Relaxed point defects in BaGe2 (Pnma)

Each is one defect in a periodic cell, named by the atoms that it adds and removes. Nearby atoms may have rearranged, and its site needn't be the most stable one. Unless it was free, the lattice is the bulk crystal's, which may come from another functional.

One Ge vacancy (Ba16Ge31, charge +2), relaxed in r2SCAN:
47
Lattice="9.1828 -6.843 0 9.1828 6.843 0 0 0 11.7006" pbc="T T T"
Ge 7.42 -1.726 0.505
Ge 7.43 5.141 0.504
Ba 7.384 -5.127 1.123
Ba 7.891 1.717 1.144
Ge 13.059 1.708 1.063
Ge 11.106 -3.904 1.577
Ge 1.967 0.507 1.58
Ge 10.976 0.427 1.739
Ge 10.974 2.987 1.738
Ba 4.479 -1.756 2.306
Ba 13.667 -1.667 2.32
Ba 9.078 -1.686 3.604
Ba 9.086 5.13 3.605
Ge 6.349 -3.839 4.11
Ge 6.32 0.422 4.083
Ge 15.547 0.423 4.128
Ge 6.323 2.994 4.095
Ge 8.511 -5.117 4.6
Ba 12.326 1.7 4.736
Ba 3.151 1.7 4.813
Ge 8.421 1.702 4.769
Ge 2.818 -1.705 5.407
Ge 12.004 -1.732 5.401
Ge 6.329 1.698 6.284
Ge 15.654 1.73 6.266
Ge 9.913 -1.701 6.931
Ge 9.903 5.116 6.929
Ba 6.018 -1.69 6.981
Ba 15.208 -1.722 6.984
Ge 12.013 -2.989 7.609
Ge 2.822 -0.445 7.615
Ge 12.021 -0.421 7.568
Ge 12.015 3.835 7.579
Ba 9.274 -5.138 8.038
Ba 9.259 1.695 8.098
Ba 13.885 1.711 9.402
Ba 4.647 1.715 9.49
Ge 7.425 -2.97 9.973
Ge 16.609 -0.468 9.969
Ge 7.38 -0.412 10.029
Ge 7.384 3.816 10.036
Ba 10.599 -1.657 10.543
Ba 10.596 5.064 10.547
Ge 5.299 -1.763 10.69
Ge 14.486 -1.684 10.705
Ge 10.763 -5.136 11.207
Ge 10.989 1.711 11.24

One Ge vacancy (Ba16Ge31, charge -2), relaxed in r2SCAN:
47
Lattice="9.1828 -6.843 0 9.1828 6.843 0 0 0 11.7006" pbc="T T T"
Ge 7.367 -1.704 0.481
Ge 7.331 5.092 0.482
Ba 7.895 -5.108 1.086
Ba 7.919 1.711 1.133
Ge 13.09 1.69 1.06
Ge 1.875 0.412 1.644
Ge 11.015 -3.889 1.69
Ge 10.992 0.412 1.739
Ge 10.999 2.976 1.733
Ba 4.494 -1.739 2.269
Ba 13.653 -1.74 2.289
Ba 9.115 -1.778 3.516
Ba 9.117 5.227 3.496
Ge 6.36 -3.83 4.142
Ge 6.374 0.447 4.076
Ge 15.558 0.456 4.134
Ge 6.372 3.024 4.084
Ba 3.14 1.702 4.664
Ge 8.491 -5.104 4.773
Ge 8.465 1.738 4.78
Ba 12.384 1.698 4.756
Ge 2.789 -1.732 5.361
Ge 11.962 -1.682 5.38
Ge 6.362 1.72 6.288
Ge 15.592 1.708 6.354
Ge 9.87 -1.72 6.892
Ge 9.872 5.116 6.88
Ba 5.972 -1.695 6.979
Ba 15.171 -1.705 6.976
Ge 2.785 -0.425 7.548
Ge 11.982 -2.994 7.579
Ge 11.966 -0.44 7.609
Ge 11.972 3.862 7.611
Ba 9.273 1.697 8.133
Ba 9.302 -5.15 8.2
Ba 13.887 1.733 9.413
Ba 4.615 1.691 9.53
Ge 7.397 -2.957 9.983
Ge 7.376 -0.399 9.985
Ge 16.521 -0.433 9.989
Ge 7.363 3.842 9.967
Ba 10.598 -1.814 10.638
Ge 14.41 -1.772 10.639
Ge 5.261 -1.685 10.643
Ba 10.547 5.197 10.639
Ge 10.915 -5.159 11.192
Ge 11.01 1.699 11.226

One Ge vacancy (Ba16Ge31, charge +1, atomic moments summing to 0.4 μB), relaxed in r2SCAN:
47
Lattice="9.1828 -6.843 0 9.1828 6.843 0 0 0 11.7006" pbc="T T T"
Ge 7.404 -1.717 0.499
Ge 7.395 5.134 0.499
Ba 7.564 -5.13 1.105
Ba 7.902 1.721 1.145
Ge 13.072 1.714 1.067
Ge 11.13 -3.91 1.581
Ge 1.984 0.507 1.596
Ge 10.981 0.43 1.735
Ge 10.981 2.99 1.735
Ba 4.471 -1.754 2.298
Ba 13.653 -1.676 2.312
Ba 9.091 -1.71 3.573
Ba 9.104 5.153 3.573
Ge 6.36 -3.842 4.109
Ge 6.34 0.428 4.083
Ge 15.554 0.428 4.126
Ge 6.342 3 4.091
Ge 8.5 -5.116 4.676
Ba 12.34 1.699 4.738
Ba 3.155 1.694 4.769
Ge 8.437 1.711 4.779
Ge 2.81 -1.715 5.4
Ge 11.988 -1.727 5.389
Ge 6.339 1.707 6.287
Ge 15.617 1.729 6.285
Ge 9.901 -1.713 6.922
Ge 9.895 5.115 6.92
Ba 6.011 -1.687 6.98
Ba 15.192 -1.723 6.983
Ge 12.007 -2.996 7.591
Ge 2.82 -0.444 7.599
Ge 12.005 -0.431 7.573
Ge 12.002 3.837 7.587
Ba 9.275 -5.142 8.081
Ba 9.258 1.693 8.112
Ba 13.882 1.711 9.421
Ba 4.598 1.709 9.54
Ge 7.408 -2.966 9.982
Ge 16.584 -0.466 9.976
Ge 7.369 -0.404 10.02
Ge 7.367 3.815 10.025
Ba 10.596 -1.699 10.562
Ba 10.584 5.103 10.567
Ge 5.282 -1.739 10.68
Ge 14.456 -1.704 10.684
Ge 10.776 -5.138 11.166
Ge 10.995 1.712 11.236

One Ge vacancy (Ba16Ge31, charge -1, atomic moments summing to 0.4 μB), relaxed in r2SCAN:
47
Lattice="9.1828 -6.843 0 9.1828 6.843 0 0 0 11.7006" pbc="T T T"
Ge 7.379 -1.704 0.485
Ge 7.338 5.109 0.487
Ba 7.827 -5.13 1.095
Ba 7.916 1.72 1.129
Ge 13.087 1.705 1.067
Ge 1.926 0.466 1.64
Ge 11.073 -3.913 1.653
Ge 10.99 0.425 1.737
Ge 10.994 2.987 1.732
Ba 4.485 -1.733 2.267
Ba 13.65 -1.711 2.294
Ba 9.106 -1.753 3.547
Ba 9.116 5.218 3.526
Ge 6.372 -3.844 4.121
Ge 6.364 0.44 4.078
Ge 15.557 0.443 4.129
Ge 6.36 3.013 4.083
Ba 3.146 1.689 4.719
Ge 8.493 -5.123 4.765
Ge 8.458 1.726 4.776
Ba 12.381 1.693 4.751
Ge 2.791 -1.73 5.38
Ge 11.969 -1.701 5.379
Ge 6.359 1.719 6.287
Ge 15.585 1.721 6.33
Ge 9.881 -1.721 6.907
Ge 9.876 5.121 6.898
Ba 5.986 -1.699 6.981
Ba 15.17 -1.704 6.98
Ge 11.992 -3.002 7.577
Ge 2.798 -0.438 7.572
Ge 11.979 -0.443 7.593
Ge 11.976 3.846 7.598
Ba 9.267 1.695 8.13
Ba 9.289 -5.147 8.175
Ba 13.892 1.726 9.424
Ba 4.607 1.69 9.542
Ge 7.399 -2.961 9.986
Ge 7.373 -0.4 9.995
Ge 16.542 -0.446 9.985
Ge 7.351 3.832 9.986
Ba 10.597 -1.779 10.596
Ge 5.269 -1.701 10.649
Ge 14.414 -1.743 10.647
Ba 10.55 5.17 10.6
Ge 10.837 -5.139 11.156
Ge 11.008 1.707 11.227

One interstitial Ba atom (Ba17Ge32, charge +2), loosely relaxed in r2SCAN:
49
Lattice="9.1828 -6.843 0 9.1828 6.843 0 0 0 11.7006" pbc="T T T"
Ge 7.521 5.106 0.267
Ge 7.211 -1.747 0.511
Ge 13.083 1.51 1.013
Ge 3.923 1.885 1.023
Ba 7.705 -5.161 1.16
Ba 7.694 1.714 1.153
Ge 10.992 -3.676 1.744
Ge 10.965 0.221 1.734
Ge 1.844 0.632 1.813
Ge 11.007 2.755 1.817
Ba 4.462 -1.737 2.392
Ba 13.67 -1.718 2.802
Ba 9.038 5.101 3.444
Ba 9.026 -1.731 3.711
Ge 6.334 -3.863 4.127
Ge 6.317 0.395 4.133
Ge 15.611 0.443 4.168
Ge 6.404 2.928 4.161
Ba 3.131 1.701 4.838
Ba 12.315 1.669 4.83
Ge 8.477 -5.084 4.857
Ge 8.451 1.599 4.875
Ge 2.747 -1.73 5.298
Ge 11.897 -1.739 5.647
Ge 6.34 1.652 6.344
Ge 15.55 1.732 6.34
Ge 9.76 5.141 6.695
Ba 5.916 -1.728 6.922
Ba 15.108 -1.72 6.909
Ge 9.783 -1.741 7.075
Ge 2.628 -0.48 7.51
Ge 11.792 3.855 7.505
Ge 11.886 -3.013 7.837
Ge 11.864 -0.439 7.818
Ba 9.175 -5.26 8.24
Ba 9.159 1.794 8.235
Ge 8.697 5.1 9.245
Ba 4.511 1.426 9.307
Ba 13.692 1.939 9.305
Ge 7.175 -3.029 9.983
Ge 7.168 -0.448 9.992
Ge 15.933 -0.402 9.96
Ge 6.743 3.785 9.955
Ba 9.97 -1.717 10.525
Ge 5.164 -1.75 10.733
Ba 13.263 -1.741 11.093
Ba 11.08 5.115 11.072
Ge 10.939 -4.979 11.271
Ge 10.92 1.549 11.271

One interstitial Ge atom (Ba16Ge33, charge +2), loosely relaxed in r2SCAN:
49
Lattice="9.1828 -6.843 0 9.1828 6.843 0 0 0 11.7006" pbc="T T T"
Ge 7.385 -1.653 0.506
Ge 7.454 5.228 0.503
Ba 7.447 -5.088 1.141
Ba 7.78 1.787 1.105
Ge 13.006 1.772 1.078
Ge 3.957 1.426 1.345
Ge 10.91 0.489 1.743
Ge 10.928 -3.914 1.826
Ge 1.692 0.351 1.789
Ge 10.903 3.041 1.753
Ba 4.463 -1.803 2.337
Ba 13.673 -1.509 2.376
Ba 9.033 -1.631 3.634
Ba 8.999 5.097 3.667
Ge 6.281 0.44 4.108
Ge 6.267 3.017 4.092
Ge 6.378 -3.815 4.153
Ge 15.565 0.472 4.18
Ge 8.512 -5.095 4.719
Ge 8.395 1.717 4.698
Ba 12.356 1.743 4.736
Ba 3.13 1.732 4.931
Ge 2.796 -1.683 5.386
Ge 11.987 -1.694 5.41
Ge 6.336 1.744 6.271
Ge 15.642 1.76 6.332
Ge 9.899 -1.654 6.941
Ge 9.894 5.185 6.939
Ba 6.005 -1.691 6.986
Ba 15.184 -1.636 7.022
Ge 11.994 -0.334 7.547
Ge 2.824 -0.441 7.609
Ge 11.997 3.854 7.558
Ge 12.02 -2.893 7.659
Ba 9.309 -5.058 8.087
Ba 9.235 1.793 8.063
Ba 4.78 1.668 9.259
Ba 13.883 1.749 9.443
Ge 7.401 -2.952 9.995
Ge 7.35 -0.401 9.994
Ge 16.825 -0.345 9.996
Ge 7.355 3.941 10.022
Ba 10.437 -1.451 10.471
Ba 10.64 5.043 10.519
Ge 14.559 -1.4 10.625
Ge 5.28 -1.721 10.705
Ge 10.874 -5.275 11.291
Ge 10.947 1.779 11.252
Ge 12.619 -3.478 11.638

One interstitial Ge atom (Ba16Ge33, charge +4), loosely relaxed in r2SCAN:
49
Lattice="9.1828 -6.843 0 9.1828 6.843 0 0 0 11.7006" pbc="T T T"
Ge 7.331 -1.78 0.393
Ge 7.404 5.084 0.359
Ba 7.44 1.682 0.745
Ba 7.82 -5.157 1.044
Ge 3.952 1.74 1.007
Ge 12.884 1.72 1.342
Ge 11 -3.875 1.625
Ge 1.878 0.419 1.639
Ge 10.851 0.28 1.762
Ge 10.743 2.99 1.812
Ba 4.502 -1.737 2.241
Ba 13.693 -1.715 2.186
Ba 9.05 5.444 3.357
Ba 9.088 -1.962 3.523
Ge 9.173 1.586 3.644
Ge 6.655 3.062 3.991
Ge 6.323 -3.881 4.082
Ge 15.526 0.436 4.067
Ge 6.873 0.525 4.072
Ba 3.039 1.704 4.615
Ge 8.432 -5.125 4.772
Ba 12.481 1.573 4.861
Ge 2.71 -1.943 5.317
Ge 12.007 -1.771 5.33
Ge 8.749 3.03 5.592
Ge 6.639 1.748 6.231
Ge 15.553 1.662 6.29
Ge 9.904 -1.804 6.839
Ba 6.155 -1.862 6.948
Ba 15.129 -1.652 6.958
Ge 9.689 4.9 7.087
Ge 2.665 -0.533 7.351
Ge 11.99 -3.107 7.502
Ge 12.017 -0.57 7.565
Ge 11.945 3.767 7.584
Ba 9.249 -5.178 8.081
Ba 9.394 1.418 8.358
Ba 4.679 1.671 9.297
Ba 13.783 1.622 9.577
Ge 7.411 3.859 9.818
Ge 7.315 -3.122 9.939
Ge 7.324 -0.579 9.878
Ge 16.54 -0.429 9.914
Ba 10.546 -1.869 10.49
Ge 5.21 -1.806 10.559
Ge 14.467 -1.794 10.567
Ba 10.569 5.101 10.569
Ge 11.074 -5.18 11.16
Ge 10.791 1.661 11.404

One interstitial Ge atom (Ba16Ge33, charge -2), loosely relaxed in r2SCAN:
49
Lattice="9.1828 -6.843 0 9.1828 6.843 0 0 0 11.7006" pbc="T T T"
Ge 3.963 0.345 0.296
Ge 7.308 -1.812 0.481
Ge 4.018 2.907 0.462
Ge 7.31 5.241 0.487
Ba 7.919 -5.109 1.147
Ba 7.609 1.715 1.059
Ge 12.953 1.724 1.131
Ge 11.016 -3.83 1.825
Ge 1.844 0.396 1.816
Ge 10.846 0.427 1.778
Ge 10.829 2.981 1.76
Ba 4.446 -1.88 2.447
Ba 13.649 -1.523 2.399
Ba 9.067 -1.71 3.585
Ba 9.075 5.187 3.557
Ge 6.369 0.455 4.08
Ge 6.361 3.029 4.098
Ge 6.423 -3.86 4.181
Ge 15.611 0.447 4.177
Ge 8.55 -5.124 4.792
Ba 3.203 1.723 4.772
Ge 8.467 1.743 4.768
Ba 12.355 1.719 4.763
Ge 2.765 -1.798 5.399
Ge 11.959 -1.596 5.396
Ge 6.391 1.709 6.293
Ge 15.672 1.701 6.375
Ge 9.875 -1.658 6.914
Ge 9.876 5.037 6.936
Ba 5.981 -1.748 7.03
Ba 15.173 -1.668 7.039
Ge 11.977 -2.946 7.569
Ge 2.778 -0.483 7.581
Ge 11.972 -0.395 7.657
Ge 11.998 3.804 7.666
Ba 9.366 -5.153 8.139
Ba 9.237 1.69 8.183
Ba 4.739 1.726 9.217
Ba 13.928 1.701 9.538
Ge 7.543 -3.067 9.962
Ge 7.316 -0.499 9.999
Ge 16.689 -0.348 9.963
Ge 7.39 3.926 10.02
Ba 10.585 -1.726 10.621
Ge 5.24 -1.85 10.657
Ge 14.435 -1.684 10.662
Ba 10.63 5.144 10.655
Ge 11.079 -5.085 11.196
Ge 10.913 1.701 11.273

One interstitial Ge atom (Ba16Ge33, charge -4), loosely relaxed in r2SCAN:
49
Lattice="9.1828 -6.843 0 9.1828 6.843 0 0 0 11.7006" pbc="T T T"
Ge 7.348 5.101 0.422
Ge 7.363 -1.861 0.455
Ba 7.359 1.621 0.898
Ge 3.869 1.649 0.997
Ba 7.762 -5.175 1.075
Ge 13.206 1.652 1.106
Ge 10.965 -3.908 1.701
Ge 1.768 0.407 1.668
Ge 11.07 3.036 1.728
Ge 11.111 0.295 1.801
Ba 13.677 -1.802 2.328
Ba 4.472 -1.733 2.329
Ge 9.337 1.691 3.239
Ba 9.078 5.092 3.331
Ba 9.049 -1.563 3.496
Ge 6.204 0.403 4.04
Ge 6.436 -3.847 4.073
Ge 15.596 0.429 4.067
Ge 6.402 2.967 4.136
Ba 3.192 1.656 4.738
Ge 8.511 -5.134 4.796
Ba 12.464 1.692 4.786
Ge 11.917 -1.778 5.351
Ge 2.704 -1.712 5.35
Ge 8.621 2.8 5.485
Ge 6.486 1.526 6.308
Ge 15.599 1.664 6.299
Ba 15.227 -1.791 6.846
Ge 9.772 5.016 6.789
Ge 9.855 -1.805 6.922
Ba 5.935 -1.73 6.873
Ge 11.991 -3.093 7.567
Ge 11.991 -0.54 7.574
Ge 2.907 -0.446 7.567
Ge 11.892 3.828 7.578
Ba 9.303 -5.279 8.117
Ba 9.336 1.537 8.301
Ba 4.706 1.636 9.302
Ba 13.794 1.691 9.388
Ge 7.326 -3.093 9.907
Ge 7.378 -0.556 9.905
Ge 16.501 -0.458 9.879
Ge 7.351 3.835 9.905
Ba 10.553 -1.762 10.607
Ge 14.428 -1.737 10.645
Ba 10.565 5.08 10.56
Ge 5.264 -1.765 10.66
Ge 10.975 -5.125 11.153
Ge 11.022 1.643 11.299

One interstitial Ge atom (Ba16Ge33, charge +1, atomic moments summing to 0.5 μB), loosely relaxed in r2SCAN:
49
Lattice="9.1828 -6.843 0 9.1828 6.843 0 0 0 11.7006" pbc="T T T"
Ge 7.343 -1.658 0.501
Ge 7.416 5.237 0.495
Ba 7.723 1.78 1.1
Ge 12.994 1.777 1.095
Ba 7.626 -5.082 1.153
Ge 3.96 1.235 1.16
Ge 10.97 -3.873 1.738
Ge 10.893 0.484 1.749
Ge 1.666 0.38 1.837
Ge 10.872 3.03 1.755
Ba 4.437 -1.799 2.33
Ba 13.678 -1.489 2.391
Ba 9.032 -1.638 3.621
Ba 8.993 5.114 3.648
Ge 6.293 0.449 4.104
Ge 6.286 3.021 4.098
Ge 6.371 -3.809 4.159
Ge 15.575 0.482 4.192
Ge 8.41 1.729 4.717
Ge 8.504 -5.077 4.759
Ba 12.354 1.744 4.751
Ba 3.155 1.731 4.87
Ge 2.769 -1.703 5.386
Ge 11.972 -1.679 5.413
Ge 6.352 1.745 6.28
Ge 15.625 1.775 6.351
Ge 9.885 -1.651 6.943
Ge 9.871 5.162 6.941
Ba 5.986 -1.686 6.988
Ba 15.174 -1.634 7.037
Ge 12.006 -2.901 7.646
Ge 2.794 -0.436 7.586
Ge 11.98 -0.347 7.577
Ge 11.985 3.858 7.579
Ba 9.313 -5.065 8.104
Ba 9.236 1.779 8.091
Ba 4.757 1.66 9.249
Ba 13.88 1.758 9.468
Ge 7.376 -2.965 10.009
Ge 7.363 -0.411 9.986
Ge 16.823 -0.326 9.988
Ge 7.333 3.955 10.016
Ba 10.467 -1.549 10.544
Ge 14.547 -1.375 10.627
Ba 10.627 5.091 10.552
Ge 5.259 -1.68 10.671
Ge 10.895 -5.205 11.255
Ge 10.936 1.766 11.254
Ge 12.82 -3.489 11.684

One interstitial Ge atom (Ba16Ge33, charge +3, atomic moments summing to 0.5 μB), loosely relaxed in r2SCAN:
49
Lattice="9.1828 -6.843 0 9.1828 6.843 0 0 0 11.7006" pbc="T T T"
Ge 7.364 -1.811 0.401
Ge 7.39 5.089 0.377
Ba 7.439 1.658 0.742
Ge 3.947 1.711 1.028
Ba 7.828 -5.165 1.055
Ge 12.868 1.733 1.335
Ge 11.009 -3.888 1.648
Ge 1.853 0.406 1.646
Ge 10.845 0.281 1.762
Ge 10.703 2.983 1.79
Ba 4.491 -1.749 2.235
Ba 13.678 -1.723 2.204
Ba 9.052 5.395 3.4
Ba 9.093 -1.968 3.541
Ge 9.111 1.56 3.661
Ge 6.796 0.468 3.99
Ge 6.595 3.019 4.01
Ge 6.335 -3.884 4.08
Ge 15.515 0.429 4.073
Ba 3.083 1.678 4.651
Ge 8.436 -5.149 4.752
Ba 12.46 1.636 4.867
Ge 2.752 -1.792 5.323
Ge 12.018 -1.761 5.335
Ge 8.631 2.961 5.641
Ge 6.543 1.615 6.196
Ge 15.564 1.674 6.289
Ge 9.797 5.06 6.841
Ge 9.919 -1.807 6.856
Ba 6.042 -1.838 6.959
Ba 15.172 -1.658 6.962
Ge 12.021 -3.094 7.51
Ge 2.864 -0.472 7.491
Ge 12.03 -0.552 7.566
Ge 11.931 3.821 7.553
Ba 9.286 -5.218 8.057
Ba 9.384 1.45 8.341
Ba 4.711 1.663 9.326
Ba 13.78 1.651 9.552
Ge 7.395 3.875 9.834
Ge 7.348 -3.135 9.929
Ge 7.353 -0.595 9.879
Ge 16.538 -0.417 9.928
Ba 10.555 -1.881 10.499
Ba 10.546 5.114 10.508
Ge 5.249 -1.822 10.587
Ge 14.458 -1.766 10.58
Ge 11.074 -5.18 11.17
Ge 10.788 1.649 11.385

One interstitial Ge atom (Ba16Ge33, charge -1, atomic moments summing to 0.4 μB), loosely relaxed in r2SCAN:
49
Lattice="9.1828 -6.843 0 9.1828 6.843 0 0 0 11.7006" pbc="T T T"
Ge 3.916 0.37 0.311
Ge 7.33 -1.794 0.482
Ge 3.985 2.903 0.468
Ge 7.335 5.222 0.483
Ba 7.846 -5.111 1.15
Ba 7.628 1.72 1.067
Ge 12.953 1.737 1.128
Ge 10.999 -3.841 1.828
Ge 1.823 0.424 1.804
Ge 10.846 0.438 1.768
Ge 10.832 2.991 1.759
Ba 4.447 -1.901 2.428
Ba 13.65 -1.493 2.379
Ba 9.054 -1.692 3.601
Ba 9.06 5.149 3.587
Ge 6.354 0.444 4.087
Ge 6.346 3.014 4.095
Ge 6.41 -3.861 4.183
Ge 15.608 0.443 4.187
Ge 8.461 1.73 4.749
Ge 8.54 -5.119 4.786
Ba 3.214 1.715 4.781
Ba 12.359 1.71 4.765
Ge 2.774 -1.775 5.404
Ge 11.966 -1.643 5.399
Ge 6.397 1.711 6.286
Ge 15.667 1.711 6.373
Ge 9.888 -1.678 6.936
Ge 9.886 5.078 6.95
Ba 5.994 -1.741 7.047
Ba 15.177 -1.67 7.043
Ge 11.996 -2.954 7.583
Ge 2.804 -0.477 7.59
Ge 11.99 -0.401 7.631
Ge 12.006 3.811 7.636
Ba 9.357 -5.152 8.132
Ba 9.248 1.696 8.157
Ba 4.769 1.724 9.232
Ba 13.93 1.693 9.549
Ge 7.556 -3.07 9.97
Ge 7.341 -0.501 10
Ge 16.698 -0.354 9.97
Ge 7.386 3.919 10.012
Ge 5.27 -1.858 10.65
Ba 10.595 -1.708 10.618
Ba 10.628 5.12 10.633
Ge 14.444 -1.678 10.659
Ge 11.023 -5.085 11.195
Ge 10.91 1.711 11.269

One interstitial Ge atom (Ba16Ge33, charge -3, atomic moments summing to 0.4 μB), loosely relaxed in r2SCAN:
49
Lattice="9.1828 -6.843 0 9.1828 6.843 0 0 0 11.7006" pbc="T T T"
Ge 7.368 -1.858 0.442
Ge 7.353 5.083 0.411
Ba 7.342 1.607 0.9
Ge 3.859 1.68 1.007
Ba 7.753 -5.169 1.08
Ge 13.193 1.676 1.121
Ge 10.948 -3.889 1.696
Ge 1.761 0.426 1.673
Ge 11.05 3.055 1.737
Ge 11.1 0.314 1.8
Ba 13.669 -1.779 2.297
Ba 4.461 -1.723 2.301
Ge 9.303 1.726 3.253
Ba 9.071 5.115 3.346
Ba 9.049 -1.571 3.522
Ge 6.232 0.377 4.034
Ge 6.406 -3.852 4.081
Ge 15.578 0.426 4.062
Ge 6.425 2.948 4.153
Ba 3.209 1.643 4.725
Ge 8.498 -5.139 4.766
Ba 12.452 1.691 4.782
Ge 11.933 -1.774 5.356
Ge 2.699 -1.708 5.356
Ge 8.634 2.797 5.507
Ge 6.491 1.497 6.287
Ge 15.594 1.666 6.287
Ge 9.767 5.022 6.797
Ge 9.875 -1.769 6.929
Ba 15.242 -1.779 6.857
Ba 5.937 -1.741 6.885
Ge 11.993 -3.09 7.549
Ge 12.029 -0.54 7.579
Ge 2.908 -0.436 7.562
Ge 11.894 3.837 7.569
Ba 9.299 -5.272 8.08
Ba 9.34 1.514 8.301
Ba 4.706 1.634 9.321
Ba 13.801 1.676 9.42
Ge 7.342 -3.109 9.908
Ge 7.385 -0.575 9.91
Ge 16.519 -0.472 9.895
Ge 7.372 3.821 9.895
Ge 5.266 -1.791 10.643
Ba 10.561 -1.771 10.599
Ge 14.439 -1.768 10.618
Ba 10.566 5.081 10.553
Ge 10.969 -5.132 11.161
Ge 10.998 1.645 11.329

Ba in place of one Ge atom (Ba17Ge31, charge +2, atomic moments summing to 0.8 μB), loosely relaxed in r2SCAN:
48
Lattice="9.1828 -6.843 0 9.1828 6.843 0 0 0 11.7006" pbc="T T T"
Ge 7.324 -1.566 0.546
Ge 7.31 4.943 0.543
Ba 4.864 1.739 0.844
Ge 13.2 1.722 1.062
Ba 7.707 -5.133 1.151
Ba 8.296 1.697 1.156
Ge 11.043 -3.879 1.691
Ge 1.871 0.455 1.706
Ge 11.127 0.44 1.754
Ge 11.118 2.985 1.752
Ba 4.46 -1.899 2.403
Ba 13.654 -1.512 2.412
Ba 9.093 -1.716 3.577
Ba 9.087 5.139 3.566
Ge 6.284 2.99 3.946
Ge 6.292 0.412 3.95
Ge 6.418 -3.857 4.176
Ge 15.616 0.431 4.191
Ge 8.392 1.7 4.646
Ge 8.533 -5.124 4.808
Ba 3.029 1.702 4.814
Ba 12.387 1.701 4.809
Ge 2.74 -1.766 5.42
Ge 11.943 -1.668 5.418
Ge 6.311 1.701 6.124
Ge 15.627 1.718 6.357
Ge 9.839 -1.623 6.917
Ge 9.82 5.035 6.922
Ba 5.964 -1.705 6.969
Ba 15.144 -1.724 6.969
Ge 11.888 -2.96 7.587
Ge 2.678 -0.466 7.579
Ge 11.977 -0.413 7.628
Ge 11.972 3.83 7.635
Ba 9.24 1.696 8.039
Ba 9.213 -5.132 8.232
Ba 4.624 1.691 8.99
Ba 13.913 1.707 9.425
Ge 7.351 -0.294 10.037
Ge 7.327 3.681 10.037
Ge 7.258 -2.851 10.059
Ge 16.423 -0.6 10.057
Ba 10.582 -1.72 10.595
Ba 10.566 5.114 10.595
Ge 14.359 -1.948 10.738
Ge 5.196 -1.506 10.746
Ge 10.922 -5.143 11.24
Ge 11.136 1.714 11.237

Ba in place of one Ge atom (Ba17Ge31, charge +4), relaxed in r2SCAN:
48
Lattice="9.1828 -6.843 0 9.1828 6.843 0 0 0 11.7006" pbc="T T T"
Ge 7.644 -1.819 0.468
Ge 7.573 5.246 0.462
Ge 3.899 1.721 1.115
Ba 7.793 1.723 1.13
Ge 13.003 1.701 1.089
Ba 7.19 -5.118 1.21
Ge 11.036 -3.873 1.838
Ge 1.846 0.475 1.822
Ge 10.918 0.452 1.824
Ge 10.934 2.999 1.804
Ba 4.49 -1.659 2.213
Ba 13.664 -1.737 2.242
Ba 9.08 5.227 3.637
Ba 9.068 -1.763 3.656
Ge 6.125 -3.804 4.093
Ge 6.389 0.416 4.105
Ge 15.328 0.404 4.12
Ge 6.394 3.024 4.124
Ge 8.253 -5.102 4.444
Ge 8.493 1.714 4.713
Ba 12.208 1.723 4.783
Ba 3.289 1.68 4.879
Ge 12.059 -1.883 5.518
Ge 2.809 -1.595 5.513
Ge 15.405 1.748 6.214
Ge 6.391 1.706 6.277
Ba 5.997 -1.708 6.994
Ba 15.216 -1.698 6.998
Ge 9.882 5.15 7.032
Ge 9.878 -1.796 7.069
Ba 9.154 -5.205 7.43
Ge 11.975 -0.472 7.592
Ge 11.996 3.865 7.624
Ge 11.974 -3.074 7.794
Ge 2.787 -0.407 7.81
Ba 9.284 1.703 8.096
Ba 5 1.692 9.442
Ba 13.906 1.728 9.425
Ge 7.681 -3.084 9.916
Ge 16.843 -0.346 9.916
Ge 7.547 -0.52 10.004
Ge 7.506 3.925 10.01
Ba 10.279 -5.054 10.552
Ge 14.658 -1.49 10.631
Ba 10.752 4.864 10.648
Ge 5.527 -1.946 10.66
Ba 10.805 -1.41 10.662
Ge 10.904 1.725 11.304

Ba in place of one Ge atom (Ba17Ge31, charge +3, atomic moments summing to 0.4 μB), loosely relaxed in r2SCAN:
48
Lattice="9.1828 -6.843 0 9.1828 6.843 0 0 0 11.7006" pbc="T T T"
Ge 7.329 -1.57 0.554
Ge 7.309 4.96 0.554
Ba 4.926 1.797 0.873
Ba 7.61 -5.128 1.14
Ge 13.205 1.717 1.069
Ba 8.317 1.696 1.154
Ge 11.063 -3.868 1.686
Ge 1.873 0.456 1.659
Ge 11.128 2.988 1.749
Ge 11.134 0.439 1.757
Ba 4.462 -1.901 2.421
Ba 13.654 -1.503 2.447
Ba 9.096 -1.698 3.576
Ba 9.092 5.105 3.571
Ge 6.286 0.419 3.947
Ge 6.285 2.996 3.954
Ge 6.438 -3.847 4.155
Ge 15.657 0.424 4.192
Ge 8.388 1.705 4.661
Ge 8.573 -5.086 4.753
Ba 3.023 1.702 4.833
Ba 12.349 1.703 4.813
Ge 2.751 -1.765 5.421
Ge 11.943 -1.684 5.421
Ge 6.304 1.7 6.126
Ge 15.633 1.728 6.322
Ge 9.838 -1.635 6.924
Ge 9.826 5.005 6.911
Ba 5.981 -1.706 6.973
Ba 15.149 -1.727 6.964
Ge 11.888 -2.967 7.592
Ge 2.679 -0.474 7.58
Ge 11.977 -0.411 7.617
Ge 11.985 3.825 7.634
Ba 9.237 1.691 8.054
Ba 9.194 -5.142 8.203
Ba 4.618 1.679 8.98
Ba 13.903 1.712 9.414
Ge 7.339 -0.298 10.045
Ge 7.272 -2.856 10.062
Ge 16.417 -0.608 10.057
Ge 7.301 3.67 10.062
Ba 10.587 -1.698 10.586
Ba 10.564 5.094 10.575
Ge 14.341 -1.924 10.754
Ge 5.191 -1.532 10.764
Ge 11.141 1.709 11.242
Ge 10.863 -5.152 11.255
